Relaxed surfaces of CaScO2 (R-3m)

Miller indices refer to the conventional cell with roughly a = 3.2 Å, c = 15.7 Å. A slab's termination, or an adsorbate's site, needn't be the most stable one. Unless it was free, the lattice is the bulk crystal's, which may come from another functional.

A (01-12) slab (12 Ca, 24 O and 12 Sc atoms), relaxed in r2SCAN:
48
Lattice="6.4527 0 0 3.2264 5.6946 0 0 0 30.8624" pbc="T T F"
Ca 8.066 4.732 6.831
Sc 4.84 2.932 7.719
Ca 1.613 0.991 8.091
O 3.387 2.189 8.904
O 6.292 2.189 8.904
O 4.84 4.541 9.03
O 8.066 4.64 9.08
Ca 4.839 0.917 10.119
Sc 3.192 3.828 10.157
Sc 6.487 3.828 10.157
O 4.84 2.951 11.465
O 8.066 3.036 11.477
O 3.174 5.463 11.608
O 6.505 5.463 11.608
Ca 3.192 1.81 12.73
Ca 6.487 1.81 12.73
Sc 4.84 4.697 12.799
Sc 8.066 4.686 12.859
O 1.613 0.753 14.122
O 4.84 0.763 14.128
O 3.234 3.814 14.063
O 6.445 3.814 14.063
Ca 1.613 2.741 15.441
Ca 4.84 2.743 15.421
Sc 3.233 5.589 15.431
Sc 6.446 5.589 15.431
O 4.84 4.73 16.74
O 8.066 4.721 16.734
O 3.219 1.67 16.8
O 6.461 1.67 16.8
Sc 4.84 0.798 18.003
Sc 1.613 0.787 18.063
Ca 3.26 3.674 18.133
Ca 6.419 3.674 18.133
O 3.278 0.021 19.255
O 6.401 0.021 19.255
O 4.84 2.447 19.385
O 1.613 2.533 19.398
Sc 3.261 1.656 20.706
Sc 6.418 1.656 20.706
Ca 8.066 4.567 20.743
O 4.84 0.844 21.783
O 1.613 0.943 21.833
O 3.065 3.295 21.958
O 6.614 3.295 21.958
Ca 4.84 4.493 22.771
Sc 1.613 2.552 23.143
Ca 4.84 0.751 24.031

A (01-12) slab (6 Ca, 12 O and 6 Sc atoms), relaxed in r2SCAN:
24
Lattice="3.2264 0 0 0 5.6946 0 0 0 30.7811" pbc="T T F"
O 0 0.213 7.864
Ca 0 3.829 8.484
Sc 1.613 0.93 8.726
O 0 1.824 10.188
O 1.613 4.981 10.236
Sc 0 0.106 11.437
Ca 1.613 2.957 11.357
O 1.613 0.949 12.711
O 0 4.034 12.778
Ca 0 2.045 14.07
Sc 1.613 4.881 14.086
O 0 0.047 15.353
O 1.613 3.116 15.428
Ca 1.613 1.119 16.711
Sc 0 3.977 16.695
O 1.613 4.824 18.003
O 0 2.215 18.07
Sc 1.613 3.058 19.344
Ca 0 0.207 19.424
O 0 3.878 20.545
O 1.613 1.34 20.593
Sc 0 2.233 22.055
Ca 1.613 5.029 22.297
O 1.613 2.95 22.917

A (0001) slab (6 Ca, 12 O and 6 Sc atoms), relaxed in r2SCAN:
24
Lattice="3.2264 0 0 0 5.5882 0 0 0 31.1641" pbc="T T F"
Ca 0 0.214 7.502
O 1.613 4.772 9.041
O 0 1.784 9.198
Sc 0 3.706 10.08
Sc 1.613 0.951 10.237
O 1.613 2.816 11.402
O 0 5.559 11.428
Ca 0 1.871 12.906
Ca 1.613 4.65 12.896
O 1.613 0.93 14.359
O 0 3.729 14.358
Sc 0 0 15.582
Sc 1.613 2.794 15.582
O 0 1.86 16.806
O 1.613 4.658 16.805
Ca 1.613 0.938 18.268
Ca 0 3.717 18.258
O 0 0.029 19.736
O 1.613 2.772 19.763
Sc 1.613 4.637 20.927
Sc 0 1.882 21.084
O 0 3.805 21.966
O 1.613 0.816 22.123
Ca 0 5.374 23.662

A (10-14) slab (7 Ca, 14 O and 7 Sc atoms), relaxed in r2SCAN:
28
Lattice="3.2264 0 0 0 6.5451 0 0 0 28.9454" pbc="T T F"
Ca 1.613 1.763 7.392
O 0 3.568 7.587
O 0 0.017 7.712
Sc 1.613 5.054 7.672
O 1.613 5.107 9.792
Sc 0 0.131 9.889
O 1.613 1.631 9.88
Ca 0 3.333 9.888
O 0 0.142 12.119
Sc 1.613 1.677 12.157
Ca 1.613 4.959 12.169
O 0 3.222 12.263
O 1.613 1.744 14.406
Ca 0 0 14.473
Sc 0 3.273 14.473
O 1.613 4.801 14.54
O 0 3.323 16.682
Ca 1.613 1.586 16.776
Sc 1.613 4.868 16.789
O 0 6.403 16.826
Ca 0 3.212 19.057
O 1.613 4.914 19.066
Sc 0 6.414 19.057
O 1.613 1.438 19.153
O 0 6.528 21.233
Sc 1.613 1.491 21.274
O 0 2.977 21.358
Ca 1.613 4.782 21.553

A (10-17) slab (14 Ca, 28 O and 14 Sc atoms), relaxed in r2SCAN:
56
Lattice="6.4527 0 0 -1.6132 8.4536 0 0 0 27.4706" pbc="T T F"
Ca 4.835 7.797 6.925
O -0.084 6.633 8.204
O 3.305 6.629 8.211
Sc 1.607 5.426 8.482
Sc 4.84 5.186 8.573
O 3.213 3.844 8.826
O 0.022 3.873 8.862
Ca 1.599 2.118 8.99
Ca 4.851 2.06 9.055
O 0.002 0.502 9.875
O 3.223 0.53 9.887
Sc 0.003 7.519 10.133
Sc 3.223 7.508 10.138
O 1.615 5.968 10.521
O 4.838 5.979 10.556
Ca 0.007 4.27 11.119
Ca 3.218 4.261 11.107
O 1.611 2.622 11.554
O 4.841 2.62 11.556
Sc 0.004 1.18 11.948
Sc 3.224 1.186 11.949
O 0.003 8.119 12.28
O 3.224 8.12 12.282
Ca 1.615 6.467 12.848
Ca 4.838 6.467 12.856
O 0.001 4.829 13.402
O 3.226 4.827 13.398
Sc 1.613 3.315 13.738
Sc 4.84 3.315 13.732
O -0.001 1.802 14.068
O 3.227 1.803 14.073
Ca 1.615 0.164 14.614
Ca 4.838 0.163 14.623
O 1.616 6.964 15.188
O 4.837 6.965 15.19
Sc 3.229 5.444 15.522
Sc -0.004 5.45 15.523
O 1.611 4.01 15.914
O 4.841 4.008 15.917
Ca -0.007 2.361 16.351
Ca 3.234 2.369 16.364
O 1.614 0.651 16.915
O 4.838 0.662 16.95
Sc 1.616 7.576 17.333
Sc 4.836 7.565 17.338
O -0.002 6.128 17.595
O 3.23 6.1 17.584
Ca 1.602 4.571 18.415
Ca 4.854 4.512 18.48
O -0.022 2.758 18.608
O 3.24 2.787 18.645
Sc 1.613 1.444 18.897
Sc 4.846 1.204 18.989
O 3.147 0.001 19.259
O -1.53 8.451 19.266
Ca 0.004 7.287 20.545
